Relaxed structures: Im-3m Na(100) on Pnma CoB(110)

4 cells of Na(100) on 3 of CoB(110), with [01-1] along [1-10]; the film is strained by +0.4% and −1.6% in the plane and +1.4% along its normal. The learned potential PET-MAD placed the film on the substrate, for up to three pairs of terminations. DFT then relaxed up to 6 Å on each side of the interface, with the rest of the substrate held and the rest of the film rigid, and the same atoms of each slab alone.

The interface (B48Co48Na24), relaxed in r2SCAN+rVV10:
120
Lattice="0 5.9427 0 -11.6399 0 0 0 0 34.56" pbc="T T F"
Co -10.162 4.021 6.523
Co -6.282 4.021 6.523
Co -2.402 4.021 6.523
B -8.215 3.427 6.691
B -4.335 3.427 6.691
B -0.455 3.427 6.691
B -10.219 0.005 6.872
B -6.339 0.005 6.872
B -2.459 0.005 6.872
Co -8.247 5.376 7.291
Co -4.367 5.376 7.291
Co -0.487 5.376 7.291
Co -11.143 1.722 7.563
Co -7.263 1.722 7.563
Co -3.383 1.722 7.563
B -9.219 1.132 7.793
B -5.339 1.132 7.793
B -1.459 1.132 7.793
B -11.138 3.726 8.165
B -7.258 3.726 8.165
B -3.378 3.726 8.165
Co -9.185 3.071 8.515
Co -5.306 3.071 8.515
Co -1.426 3.071 8.515
Co -10.182 5.479 8.918
Co -6.302 5.479 8.918
Co -2.422 5.479 8.918
B -8.233 4.836 9.254
B -4.353 4.836 9.254
B -0.473 4.836 9.254
B -10.188 1.536 9.399
B -6.308 1.536 9.399
B -2.428 1.536 9.399
Co -8.253 0.907 9.802
Co -4.373 0.907 9.802
Co -0.493 0.907 9.802
Co -11.156 3.249 10.178
Co -7.276 3.249 10.178
Co -3.396 3.249 10.178
B -9.227 2.594 10.554
B -5.348 2.594 10.554
B -1.467 2.594 10.554
B -11.159 5.282 10.736
B -7.279 5.282 10.736
B -3.399 5.282 10.736
Co -9.206 4.636 11.098
Co -5.326 4.636 11.098
Co -1.446 4.636 11.098
Co -10.194 1.025 11.479
Co -6.314 1.025 11.479
Co -2.434 1.025 11.479
B -8.251 0.399 11.849
B -4.369 0.399 11.85
B -0.49 0.397 11.851
B -10.193 3.089 12.029
B -6.312 3.09 12.029
B -2.432 3.089 12.03
Co -4.381 2.449 12.406
Co -0.502 2.447 12.405
Co -8.262 2.451 12.403
Co -11.143 4.784 12.801
Co -7.262 4.787 12.801
Co -3.381 4.785 12.801
B -5.331 4.149 13.187
B -1.452 4.147 13.189
B -9.212 4.15 13.187
B -11.157 0.874 13.326
B -7.277 0.878 13.319
B -3.395 0.875 13.323
Co -9.212 0.235 13.694
Co -5.327 0.232 13.694
Co -1.448 0.229 13.701
Co -10.225 2.623 14.079
Co -6.342 2.621 14.08
Co -2.462 2.618 14.083
B -8.272 1.979 14.43
B -4.389 1.974 14.435
B -0.51 1.973 14.436
B -10.178 4.59 14.76
B -6.296 4.586 14.761
B -2.417 4.582 14.768
Co -8.266 3.976 15.063
Co -4.384 3.972 15.062
Co -0.506 3.97 15.066
Co -11.163 0.326 15.336
Co -7.282 0.33 15.315
Co -3.401 0.325 15.325
B -9.183 5.707 15.726
B -5.306 5.7 15.728
B -1.427 5.696 15.741
B -11.209 2.282 15.927
B -7.322 2.29 15.915
B -3.443 2.287 15.923
Co -9.28 1.691 16.101
Co -5.395 1.677 16.107
Co -1.516 1.677 16.111
Na -10.076 4.053 17.536
Na -6.047 3.987 17.561
Na -2.21 3.992 17.605
Na -7.622 0.892 18.134
Na -3.609 0.931 18.193
Na -11.427 1.05 18.312
Na -7.986 4.197 20.593
Na -5.858 1.408 20.807
Na -4.292 4.367 21.131
Na -0.073 4.262 21.267
Na -9.426 1.223 21.437
Na -2.158 1.334 21.503
Na -11.346 1.284 24.194
Na -5.526 1.284 24.194
Na -8.436 4.256 24.194
Na -2.616 4.256 24.194
Na -8.444 1.274 26.299
Na -2.624 1.274 26.299
Na -11.354 4.245 26.299
Na -5.534 4.245 26.299
Na -11.353 1.277 28.435
Na -5.533 1.277 28.435
Na -8.443 4.248 28.435
Na -2.623 4.248 28.435

The strained slab of Im-3m Na(100) alone (Na24), relaxed in r2SCAN+rVV10:
24
Lattice="0 5.9427 0 -11.6399 0 0 0 0 24" pbc="T T F"
Na -8.35 1.269 6.452
Na -2.526 1.27 6.457
Na -11.264 4.24 6.453
Na -5.437 4.242 6.456
Na -11.257 1.268 8.679
Na -5.441 1.272 8.676
Na -8.355 4.241 8.676
Na -2.527 4.244 8.68
Na -8.348 1.268 10.85
Na -2.535 1.27 10.849
Na -5.441 4.241 10.846
Na -11.264 4.238 10.852
Na -11.262 1.269 13.071
Na -5.442 1.269 13.071
Na -8.352 4.24 13.071
Na -2.532 4.24 13.071
Na -8.36 1.258 15.176
Na -2.54 1.258 15.176
Na -11.27 4.23 15.176
Na -5.45 4.23 15.176
Na -11.269 1.262 17.312
Na -5.449 1.262 17.312
Na -8.359 4.233 17.312
Na -2.539 4.233 17.312

The interface (B48Co48Na24), relaxed in r2SCAN+rVV10:
120
Lattice="0 5.9427 0 -11.6399 0 0 0 0 34.56" pbc="T T F"
B -10.247 0.105 6.52
B -6.367 0.105 6.52
B -2.487 0.105 6.52
Co -8.246 5.48 6.845
Co -4.366 5.48 6.845
Co -0.486 5.48 6.845
Co -11.118 1.758 7.269
Co -7.238 1.758 7.269
Co -3.358 1.758 7.269
B -9.187 1.217 7.365
B -5.308 1.217 7.365
B -1.427 1.217 7.365
B -11.155 3.754 7.574
B -7.275 3.754 7.574
B -3.395 3.754 7.574
Co -9.213 3.146 8.021
Co -5.333 3.146 8.021
Co -1.453 3.146 8.021
Co -10.199 5.446 8.434
Co -6.319 5.446 8.434
Co -2.439 5.446 8.434
B -8.257 4.819 8.721
B -4.377 4.819 8.721
B -0.497 4.819 8.721
B -10.162 1.551 8.96
B -6.282 1.551 8.96
B -2.402 1.551 8.96
Co -8.261 0.894 9.359
Co -4.381 0.894 9.359
Co -0.501 0.894 9.359
Co -11.158 3.268 9.679
Co -7.278 3.268 9.679
Co -3.398 3.268 9.679
B -9.217 2.632 10.046
B -5.337 2.632 10.046
B -1.457 2.632 10.046
B -11.171 5.27 10.247
B -7.291 5.27 10.247
B -3.411 5.27 10.247
Co -9.219 4.632 10.638
Co -5.338 4.632 10.638
Co -1.459 4.632 10.638
Co -10.186 1.05 10.987
Co -6.306 1.05 10.987
Co -2.426 1.05 10.987
B -8.247 0.391 11.369
B -4.367 0.391 11.369
B -0.487 0.391 11.369
B -10.187 3.077 11.539
B -6.307 3.077 11.539
B -2.427 3.077 11.539
Co -8.255 2.442 11.922
Co -4.375 2.439 11.926
Co -0.497 2.441 11.921
Co -11.15 4.781 12.312
Co -7.27 4.779 12.311
Co -3.386 4.781 12.312
B -9.219 4.149 12.681
B -5.336 4.144 12.678
B -1.456 4.148 12.684
B -11.155 0.872 12.842
B -7.273 0.875 12.842
B -3.39 0.869 12.85
Co -9.213 0.23 13.232
Co -5.328 0.231 13.229
Co -1.454 0.228 13.244
Co -10.206 2.599 13.583
Co -6.325 2.599 13.601
Co -2.445 2.6 13.593
B -8.234 1.949 13.963
B -4.351 1.935 13.974
B -0.477 1.947 13.96
B -10.187 4.607 14.208
B -6.309 4.61 14.186
B -2.42 4.609 14.212
Co -8.265 3.976 14.564
Co -4.37 3.971 14.556
Co -0.491 3.978 14.564
Co -11.162 0.347 14.856
Co -7.282 0.35 14.856
Co -3.396 0.334 14.881
B -9.248 5.714 15.307
B -5.36 5.701 15.286
B -1.454 5.693 15.356
B -11.127 2.315 15.509
B -7.246 2.265 15.572
B -3.36 2.256 15.555
Co -5.297 1.714 15.722
Co -1.41 1.722 15.702
Co -9.178 1.755 15.697
Co -6.273 3.946 16.099
Co -2.396 3.931 16.135
Co -10.163 3.972 16.17
B -4.376 3.333 16.485
B -8.255 3.366 16.505
B -0.491 3.351 16.522
Na -11.077 0.713 17.584
Na -4.215 5.612 17.63
Na -7.889 5.832 17.551
Na -2.741 2.176 18.367
Na -6.226 2.503 18.404
Na -1.075 4.687 18.767
Na -9.543 3.143 18.91
Na -6.295 5.292 20.366
Na -9.63 5.676 21.389
Na -0.59 2.319 21.525
Na -3.147 5.447 21.553
Na -6.395 2.33 21.911
Na -9.286 2.426 23.989
Na -3.466 2.426 23.989
Na -6.376 5.397 23.989
Na -0.556 5.397 23.989
Na -6.384 2.415 26.094
Na -0.564 2.415 26.094
Na -9.294 5.387 26.094
Na -3.474 5.387 26.094
Na -9.293 2.419 28.23
Na -3.473 2.419 28.23
Na -6.383 5.39 28.23
Na -0.563 5.39 28.23
